Relaxed structures from a DFT study of a C dangling bond (backed by three Si) near the interface of SiO2 on the polar faces of 4H-SiC

They can include metastable forms and reference structures, such as a clean host or a free molecule. Learned potentials proposed many of the starting structures, and made any amorphous part.

A reaction's end (C91H7O63Si120, net moment 1 μB), relaxed in HSE06:
281
Lattice="11.0972 0 0 -0.4268 11.089 0 -0.8096 0.6209 25.9901" pbc="T T T"
C 4.06 4.636 0.508
C 3.167 7.625 0.635
C 7.966 1.048 0.741
C 4.94 1.633 0.656
C 0.97 5.303 0.729
C 6.154 6.865 0.711
C 8.272 9.033 0.712
C 10.851 0.113 0.778
C 10.013 3.052 0.798
C 7.033 3.891 0.788
C 9.184 6.069 0.813
C 0.182 8.29 0.815
C 5.305 9.819 0.792
C 2.318 10.558 0.772
C 1.902 2.374 0.932
Si 3.646 2.901 1.236
Si 2.752 5.852 1.178
Si 5.737 5.131 1.301
Si 4.875 8.087 1.341
Si 7.034 10.328 1.281
Si 1.457 0.643 1.4
Si 6.6 2.176 1.361
Si 0.599 3.587 1.391
Si 8.737 4.321 1.399
Si -0.227 6.586 1.446
Si 7.853 7.322 1.356
Si 1.895 8.816 1.354
Si 9.98 9.499 1.387
Si 4.034 11.044 1.372
Si 9.635 1.366 1.508
C 2.75 5.842 3.129
C 6.595 2.151 3.245
C 3.626 2.899 3.176
C 5.727 5.112 3.2
C 7.875 7.319 3.238
C 4.877 8.072 3.223
C 1.905 8.803 3.24
C 7.034 10.313 3.198
C 4.035 11.036 3.249
C 1.467 0.658 3.282
C 9.602 1.388 3.341
C 0.615 3.612 3.276
C 8.735 4.357 3.27
C -0.222 6.572 3.297
C 9.998 9.52 3.267
Si 2.341 4.125 3.825
Si 4.447 6.341 3.827
Si 6.591 8.572 3.839
Si 6.171 0.429 3.867
Si 3.185 1.178 3.863
Si 0.211 1.894 3.928
Si 8.299 2.633 3.896
Si 5.314 3.388 3.851
Si 10.442 4.846 3.9
Si 7.436 5.595 3.858
Si 1.497 7.07 3.856
Si 9.58 7.803 3.893
Si 3.606 9.306 3.871
Si 0.616 10.018 3.892
Si 8.725 10.75 3.905
C 5.314 3.381 5.748
C 2.344 4.125 5.736
C 7.441 5.595 5.748
C 4.453 6.343 5.729
C 1.494 7.072 5.75
C 6.589 8.565 5.737
C 6.17 0.416 5.757
C 3.184 1.172 5.763
C 0.201 1.896 5.8
C 8.297 2.631 5.774
C 10.442 4.849 5.776
C 9.584 7.806 5.773
C 3.607 9.303 5.763
C 0.62 10.026 5.782
C 8.724 10.754 5.783
Si 1.482 0.667 6.406
Si 9.579 1.394 6.388
Si 6.586 2.136 6.38
Si 3.613 2.892 6.389
Si 0.64 3.628 6.382
Si 8.726 4.361 6.375
Si 5.729 5.111 6.362
Si 2.763 5.843 6.384
Si -0.216 6.578 6.373
Si 7.863 7.327 6.363
Si 4.884 8.066 6.372
Si 1.908 8.796 6.393
Si 10.009 9.53 6.403
Si 7.014 10.277 6.398
Si 4.037 11.026 6.393
C 5.726 5.113 8.243
C -0.211 6.583 8.247
C 7.861 7.333 8.237
C 1.479 0.67 8.293
C 9.577 1.391 8.258
C 6.581 2.126 8.26
C 3.614 2.886 8.285
C 0.645 3.629 8.258
C 8.731 4.358 8.251
C 2.759 5.842 8.28
C 4.886 8.065 8.265
C 1.908 8.797 8.281
C 10.011 9.535 8.284
C 7.014 10.28 8.287
C 4.035 11.021 8.287
Si 10.04 3.106 8.848
Si 6.991 3.858 8.835
Si 9.162 6.116 8.824
Si 7.874 0.918 8.916
Si 4.882 1.652 8.94
Si 1.91 2.402 8.925
Si 4.034 4.609 8.917
Si 1.053 5.347 8.911
Si 6.164 6.832 8.888
Si 3.189 7.566 8.916
Si 0.198 8.301 8.902
Si 8.296 9.046 8.904
Si 5.308 9.784 8.922
Si 2.332 10.523 8.916
Si -0.664 11.267 8.908
C 10.053 3.093 10.707
C 6.982 3.848 10.683
C 9.162 6.121 10.67
C 7.878 0.923 10.824
C 1.907 2.41 10.828
C 4.038 4.609 10.822
C 1.052 5.343 10.818
C 6.165 6.831 10.783
C 3.193 7.568 10.82
C 0.194 8.295 10.789
C 8.294 9.046 10.796
C 5.308 9.784 10.824
C 2.327 10.524 10.802
C -0.669 11.275 10.797
C 4.879 1.651 10.867
Si 8.732 4.354 11.089
Si 1.471 0.676 11.406
Si 6.605 2.164 11.449
Si 5.771 5.093 11.386
Si -0.258 6.561 11.395
Si 7.881 7.299 11.385
Si 1.896 8.799 11.417
Si 10.013 9.543 11.393
Si 7.019 10.28 11.438
Si 9.586 1.426 11.452
Si 3.6 2.901 11.499
Si 0.603 3.621 11.455
Si 2.764 5.843 11.452
Si 4.901 8.06 11.463
Si 4.021 10.998 11.479
C 8.738 4.337 12.811
C 1.475 0.677 13.261
C 5.817 5.081 13.264
C -0.286 6.53 13.293
C 7.9 7.267 13.279
C 1.877 8.795 13.29
C 10.015 9.557 13.26
C 7.019 10.28 13.325
C 9.582 1.452 13.426
C 6.62 2.177 13.379
C 0.562 3.625 13.406
C 2.783 5.858 13.354
C 4.918 8.055 13.402
C 4.018 10.979 13.401
C 3.581 2.921 13.459
Si 10.192 4.791 13.841
Si 7.638 5.435 13.787
Si 9.595 7.813 13.841
Si 8.355 2.881 13.87
Si 4.554 6.297 13.917
Si 1.42 7.07 13.89
Si 0.617 10.045 13.88
Si 8.728 10.774 13.925
Si 6.168 0.43 13.963
Si 3.159 1.147 13.959
Si 0.223 1.872 13.989
Si 5.348 3.414 13.957
Si 2.244 4.196 14.038
Si 6.663 8.525 13.956
Si 3.554 9.214 14.031
C 8.719 4.406 15.128
H 1.26 7.141 15.338
O 4.791 6.16 15.545
O 9.539 7.942 15.471
O 0.668 10.213 15.523
O 6.06 0.445 15.579
O 2.949 1.027 15.588
O 0.425 1.656 15.649
O 5.51 3.629 15.586
O 6.992 8.56 15.585
O 3.322 8.938 15.647
O 8.735 10.51 15.555
O 1.987 4.485 15.653
Si 8.487 9.001 16.12
Si 1.526 0.542 16.214
H 8.701 4.446 16.213
Si 5.18 4.913 16.513
Si 6.213 0.751 17.143
H 10.391 1.766 17.085
Si 2.394 5.135 17.089
O 2.437 6.75 17.083
Si 3.069 8.246 17.107
O 7.444 1.775 17.324
O 3.873 4.57 17.397
O 6.263 5.276 17.649
O 4.88 1.464 17.741
O 8.749 8.944 17.687
O 4.525 8.189 17.792
O 1.219 11.491 17.814
O 10.011 1.55 17.944
O 6.058 10.408 17.86
O 2.072 9.095 18.058
O 1.502 4.591 18.322
Si 8.6 2.158 18.383
O 8.706 3.78 18.507
Si 5.568 9.071 18.636
O 8.939 6.48 18.706
Si 8.382 7.987 18.931
Si 1.472 10.318 18.932
O 6.772 8.074 19.037
Si 4.543 2.219 19.138
Si 5.867 5.038 19.243
O 2.982 2.608 19.271
O 5.471 3.486 19.411
Si 8.685 5.074 19.482
Si 1.878 3.714 19.646
H 4.818 5.937 19.714
O 0.063 10.021 19.652
O 8.169 1.462 19.778
O 4.857 9.557 19.986
O 7.209 5.229 20.127
O 0.523 3.012 20.183
O 2.506 10.657 20.153
O 4.95 1.164 20.281
O 9.042 8.595 20.258
O 9.775 4.852 20.644
Si 4.053 10.766 20.665
Si 10.086 9.69 20.811
O 2.431 4.659 20.87
Si 8.67 1.165 21.278
Si -0.519 3.6 21.288
O 9.241 10.976 21.308
O 9.54 2.46 21.732
O 1.058 6.699 21.764
O -0.241 9.013 22.066
O 7.345 0.94 22.204
Si 1.654 5.245 22.173
O 4.518 10.68 22.215
O 0.41 4.221 22.48
Si 0.199 7.638 22.763
Si 5.621 11.529 23.062
O 9.977 6.795 23.223
O 2.537 5.493 23.506
O 5.213 1.563 23.84
O 1.151 7.931 24.045
O 8.836 4.464 24.126
O 4.135 3.705 24.243
O 9.752 2.03 24.333
O 5.072 6.003 24.322
O 3.935 8.197 24.286
O 6.675 8.252 24.303
O 6.166 10.656 24.296
O 2.616 1.601 24.395
O 2.382 10.131 24.355
O 8.711 10.38 24.359
O -0.002 11.247 24.352
Si 9.595 5.88 24.49
Si 3.68 5.176 24.611
Si 4.078 2.208 24.761
Si 5.315 7.522 24.835
Si 2.44 8.575 24.776
Si 7.313 9.679 24.847
Si 1.495 11.335 24.922
Si 9.633 11.632 24.905
Si 8.8 3.123 25.064
O -0.095 5.675 25.309
O 7.446 2.148 25.356
O 8.555 6.764 25.372
H 6.253 4.499 25.684
H -0.647 8.866 25.711
H 4.466 10.451 25.689
